Relaxed structures from a DFT study of Zr(CH3)2Cp adsorbed on Si-terminated ZrSi2(021) (axes c < a < b)

They can include metastable forms and reference structures, such as a clean host or a free molecule. Learned potentials proposed many of the starting structures, and made any amorphous part.

A slab (C7H11Si36Zr19), relaxed in rev-vdW-DF2 with the first 30 atoms held:
73
Lattice="9.9472 0 0 -3.7619 9.2084 0 0 0 27.5" pbc="T T F"
Si 2.498 0.55 6
Si 4.559 3.619 6
Si 6.621 6.689 6
Si 7.399 1.712 6.352
Si -0.487 4.781 6.352
Si 1.575 7.851 6.352
Zr 9.669 0.187 7.045
Zr 1.783 3.256 7.045
Zr 3.845 6.326 7.045
Zr 4.782 1.242 7.301
Zr 6.844 4.311 7.301
Zr -1.041 7.381 7.301
Si -0.833 2.787 7.993
Si 1.229 5.856 7.993
Si 3.291 8.926 7.993
Si 2.007 0.879 8.345
Si 4.068 3.949 8.345
Si 6.13 7.018 8.345
Si 5.917 2.707 9.291
Si -1.969 5.777 9.291
Si 0.093 8.846 9.291
Si 8.756 0.8 9.642
Si 0.871 3.869 9.642
Si 2.932 6.939 9.642
Zr 3.141 2.345 10.335
Zr 5.202 5.414 10.335
Zr -2.683 8.484 10.335
Zr 6.14 0.33 10.591
Zr 8.202 3.4 10.591
Zr 0.316 6.469 10.591
Si 0.513 1.887 11.269
Si 2.569 4.952 11.276
Si 4.636 8.019 11.264
Si 5.403 3.038 11.651
Si -2.464 6.109 11.666
Si -0.409 9.195 11.652
Si 7.241 1.804 12.575
Si 1.426 7.962 12.579
Si -0.671 4.907 12.662
Si 2.27 2.942 12.994
Si 4.298 5.974 12.985
Si -3.542 9.108 12.978
Zr 4.565 1.388 13.638
Zr 6.593 4.413 13.63
Zr -1.23 7.571 13.626
Zr -0.385 2.486 13.845
Zr 3.74 8.624 13.806
Zr 1.67 5.557 13.864
Si 6.052 7.063 14.384
Si 1.834 1.029 14.512
Si 3.879 4.064 14.535
Si 7.043 1.941 14.907
Si 1.223 8.095 14.918
Si -0.855 5.013 15.054
H 4.85 8.787 15.91
C 5.151 7.707 16.027
H 4.266 7.118 16.315
Zr 7.23 6.158 16.659
H 5.779 7.868 16.948
H -1.541 8.816 16.944
H 5.666 3.42 16.987
H 8.293 3.308 17.606
C 6.198 4.1 17.647
H -0.604 7.46 17.606
C -1.618 7.917 17.572
C 7.583 4.046 17.97
C 5.628 5.197 18.343
H 4.583 5.498 18.302
H -1.876 8.216 18.598
C 7.858 5.108 18.874
C 6.653 5.818 19.106
H -1.116 5.352 19.293
H 6.539 6.69 19.744

A slab (C7H11Si36Zr19), relaxed in rev-vdW-DF2 with the first 30 atoms held:
73
Lattice="9.9472 0 0 -3.7619 9.2084 0 0 0 27.5" pbc="T T F"
Si 2.498 0.55 6
Si 4.559 3.619 6
Si 6.621 6.689 6
Si 7.399 1.712 6.352
Si -0.487 4.781 6.352
Si 1.575 7.851 6.352
Zr 9.669 0.187 7.045
Zr 1.783 3.256 7.045
Zr 3.845 6.326 7.045
Zr 4.782 1.242 7.301
Zr 6.844 4.311 7.301
Zr -1.041 7.381 7.301
Si -0.833 2.787 7.993
Si 1.229 5.856 7.993
Si 3.291 8.926 7.993
Si 2.007 0.879 8.345
Si 4.068 3.949 8.345
Si 6.13 7.018 8.345
Si 5.917 2.707 9.291
Si -1.969 5.777 9.291
Si 0.093 8.846 9.291
Si 8.756 0.8 9.642
Si 0.871 3.869 9.642
Si 2.932 6.939 9.642
Zr 3.141 2.345 10.335
Zr 5.202 5.414 10.335
Zr -2.683 8.484 10.335
Zr 6.14 0.33 10.591
Zr 8.202 3.4 10.591
Zr 0.316 6.469 10.591
Si 0.502 1.89 11.252
Si 2.573 4.95 11.266
Si 4.629 8.03 11.255
Si -0.404 9.179 11.646
Si 5.417 3.064 11.683
Si -2.477 6.098 11.676
Si 7.231 1.829 12.593
Si -0.655 4.884 12.577
Si 1.45 7.94 12.562
Si 2.222 2.874 12.956
Si 4.296 5.993 13.035
Si -3.523 9.134 12.957
Zr 4.572 1.337 13.619
Zr -1.206 7.529 13.632
Zr -0.393 2.492 13.841
Zr 6.6 4.478 13.822
Zr 1.674 5.556 13.808
Zr 3.749 8.627 13.783
Si 3.859 3.862 14.431
Si 6.091 7.193 14.385
Si 1.855 0.999 14.544
Si 7.035 1.917 14.931
Si -0.789 5.026 14.902
Si 1.235 8.103 14.899
H 7.1 4.52 15.985
C 5.395 8.069 16.026
Zr 4.198 5.772 16.103
H 4.419 8.632 16.061
H 6.161 8.862 16.125
C 6.207 4.777 16.623
H 1.051 5.765 16.807
H 5.458 7.526 16.995
H 5.997 3.824 17.134
H 2.327 3.446 17.305
C 1.993 5.661 17.34
H 6.689 5.459 17.354
C 2.658 4.434 17.617
C 2.737 6.713 17.934
H 2.486 7.772 17.894
C 3.809 4.732 18.388
C 3.864 6.138 18.582
H 4.527 4.013 18.769
H 4.623 6.675 19.147

A slab (C7H11Si36Zr19), relaxed in rev-vdW-DF2 with the first 30 atoms held:
73
Lattice="9.9472 0 0 -3.7619 9.2084 0 0 0 27.5" pbc="T T F"
Si 2.498 0.55 6
Si 4.559 3.619 6
Si 6.621 6.689 6
Si 7.399 1.712 6.352
Si -0.487 4.781 6.352
Si 1.575 7.851 6.352
Zr 9.669 0.187 7.045
Zr 1.783 3.256 7.045
Zr 3.845 6.326 7.045
Zr 4.782 1.242 7.301
Zr 6.844 4.311 7.301
Zr -1.041 7.381 7.301
Si -0.833 2.787 7.993
Si 1.229 5.856 7.993
Si 3.291 8.926 7.993
Si 2.007 0.879 8.345
Si 4.068 3.949 8.345
Si 6.13 7.018 8.345
Si 5.917 2.707 9.291
Si -1.969 5.777 9.291
Si 0.093 8.846 9.291
Si 8.756 0.8 9.642
Si 0.871 3.869 9.642
Si 2.932 6.939 9.642
Zr 3.141 2.345 10.335
Zr 5.202 5.414 10.335
Zr -2.683 8.484 10.335
Zr 6.14 0.33 10.591
Zr 8.202 3.4 10.591
Zr 0.316 6.469 10.591
Si 0.513 1.887 11.269
Si 2.569 4.952 11.276
Si 4.635 8.019 11.263
Si 5.403 3.038 11.651
Si -2.464 6.109 11.666
Si -0.41 9.195 11.652
Si 7.241 1.804 12.573
Si 1.425 7.961 12.579
Si -0.673 4.908 12.664
Si 2.27 2.942 12.995
Si 4.296 5.974 12.984
Si -3.542 9.109 12.976
Zr 4.565 1.388 13.639
Zr 6.591 4.414 13.63
Zr -1.232 7.571 13.627
Zr -0.385 2.487 13.846
Zr 3.739 8.624 13.805
Zr 1.668 5.556 13.865
Si 6.05 7.064 14.379
Si 1.834 1.028 14.512
Si 3.879 4.065 14.537
Si 7.045 1.94 14.905
Si 1.222 8.095 14.918
Si -0.86 5.014 15.058
H 4.861 8.801 15.897
C 5.15 7.718 16.019
H 4.259 7.139 16.307
Zr 7.215 6.161 16.657
H 5.776 7.877 16.942
H 5.759 3.354 16.959
H -1.564 8.822 16.962
C 6.22 4.073 17.631
H -0.623 7.463 17.611
C -1.639 7.917 17.581
H 8.35 3.385 17.73
C 7.584 4.095 18.034
H 4.502 5.402 18.151
C 5.556 5.155 18.264
H -1.9 8.204 18.61
C 7.753 5.19 18.926
C 6.503 5.844 19.069
H -1.262 5.492 19.396
H 6.31 6.725 19.674

A slab (C7H11Si36Zr19), relaxed in rev-vdW-DF2 with the first 30 atoms held:
73
Lattice="9.9472 0 0 -3.7619 9.2084 0 0 0 27.5" pbc="T T F"
Si 2.498 0.55 6
Si 4.559 3.619 6
Si 6.621 6.689 6
Si 7.399 1.712 6.352
Si -0.487 4.781 6.352
Si 1.575 7.851 6.352
Zr 9.669 0.187 7.045
Zr 1.783 3.256 7.045
Zr 3.845 6.326 7.045
Zr 4.782 1.242 7.301
Zr 6.844 4.311 7.301
Zr -1.041 7.381 7.301
Si -0.833 2.787 7.993
Si 1.229 5.856 7.993
Si 3.291 8.926 7.993
Si 2.007 0.879 8.345
Si 4.068 3.949 8.345
Si 6.13 7.018 8.345
Si 5.917 2.707 9.291
Si -1.969 5.777 9.291
Si 0.093 8.846 9.291
Si 8.756 0.8 9.642
Si 0.871 3.869 9.642
Si 2.932 6.939 9.642
Zr 3.141 2.345 10.335
Zr 5.202 5.414 10.335
Zr -2.683 8.484 10.335
Zr 6.14 0.33 10.591
Zr 8.202 3.4 10.591
Zr 0.316 6.469 10.591
Si 0.513 1.887 11.269
Si 2.569 4.952 11.275
Si 4.636 8.019 11.264
Si 5.404 3.038 11.651
Si -2.464 6.109 11.666
Si -0.409 9.195 11.652
Si 7.241 1.803 12.575
Si 1.426 7.962 12.579
Si -0.671 4.907 12.661
Si 2.27 2.941 12.993
Si 4.299 5.974 12.985
Si -3.541 9.107 12.979
Zr 4.565 1.387 13.638
Zr 6.594 4.413 13.63
Zr -1.23 7.571 13.626
Zr -0.385 2.486 13.845
Zr 3.74 8.624 13.806
Zr 1.67 5.557 13.864
Si 6.053 7.062 14.386
Si 1.834 1.029 14.512
Si 3.879 4.064 14.534
Si 7.042 1.94 14.908
Si 1.224 8.095 14.918
Si -0.853 5.013 15.053
H 4.839 8.778 15.916
C 5.15 7.701 16.03
H 4.272 7.103 16.321
Zr 7.236 6.155 16.661
H 5.782 7.868 16.948
H -1.539 8.811 16.937
H 5.63 3.445 16.996
H 8.267 3.275 17.557
H -0.606 7.462 17.618
C -1.62 7.918 17.573
C 6.189 4.107 17.651
C 7.579 4.023 17.944
C 5.657 5.209 18.372
H 4.617 5.531 18.358
H -1.885 8.227 18.594
C -2.052 5.07 18.852
C 6.71 5.801 19.118
H -1.065 5.29 19.251
H 6.627 6.667 19.768

A slab (C7H11Si36Zr19), relaxed in rev-vdW-DF2 with the first 30 atoms held:
73
Lattice="9.9472 0 0 -3.7619 9.2084 0 0 0 27.5" pbc="T T F"
Si 2.498 0.55 6
Si 4.559 3.619 6
Si 6.621 6.689 6
Si 7.399 1.712 6.352
Si -0.487 4.781 6.352
Si 1.575 7.851 6.352
Zr 9.669 0.187 7.045
Zr 1.783 3.256 7.045
Zr 3.845 6.326 7.045
Zr 4.782 1.242 7.301
Zr 6.844 4.311 7.301
Zr -1.041 7.381 7.301
Si -0.833 2.787 7.993
Si 1.229 5.856 7.993
Si 3.291 8.926 7.993
Si 2.007 0.879 8.345
Si 4.068 3.949 8.345
Si 6.13 7.018 8.345
Si 5.917 2.707 9.291
Si -1.969 5.777 9.291
Si 0.093 8.846 9.291
Si 8.756 0.8 9.642
Si 0.871 3.869 9.642
Si 2.932 6.939 9.642
Zr 3.141 2.345 10.335
Zr 5.202 5.414 10.335
Zr -2.683 8.484 10.335
Zr 6.14 0.33 10.591
Zr 8.202 3.4 10.591
Zr 0.316 6.469 10.591
Si 0.507 1.883 11.276
Si 2.574 4.949 11.263
Si 4.637 8.026 11.269
Si 5.421 3.039 11.666
Si -2.471 6.126 11.652
Si -0.42 9.177 11.652
Si -0.636 4.892 12.579
Si 1.417 7.943 12.574
Si 7.213 1.838 12.663
Si 2.236 2.904 12.984
Si 4.344 6.039 12.976
Si -3.553 9.081 12.995
Zr 4.531 1.344 13.63
Zr 6.655 4.502 13.626
Zr -1.258 7.527 13.639
Zr 1.678 5.554 13.805
Zr 3.739 8.625 13.845
Zr -0.393 2.487 13.865
Si 3.99 3.994 14.381
Si 1.817 0.995 14.537
Si 5.958 7.167 14.512
Si -0.839 5.026 14.918
Si 1.222 8.078 14.906
Si 7.028 1.944 15.056
H 2.795 5.726 15.901
C 3.09 4.645 16.022
H 2.202 4.061 16.311
Zr 5.164 3.095 16.658
H 3.715 4.807 16.945
H 3.671 0.31 16.968
H 6.345 5.751 16.955
C 4.156 1.017 17.636
H 7.281 4.389 17.604
C 6.267 4.847 17.576
H 6.276 0.294 17.689
C 5.528 1.014 18.012
H 2.471 2.369 18.202
C 3.523 2.104 18.291
H 6.011 5.138 18.606
C 5.732 2.098 18.909
C 4.497 2.771 19.082
H 6.679 2.382 19.363
H 4.33 3.65 19.699
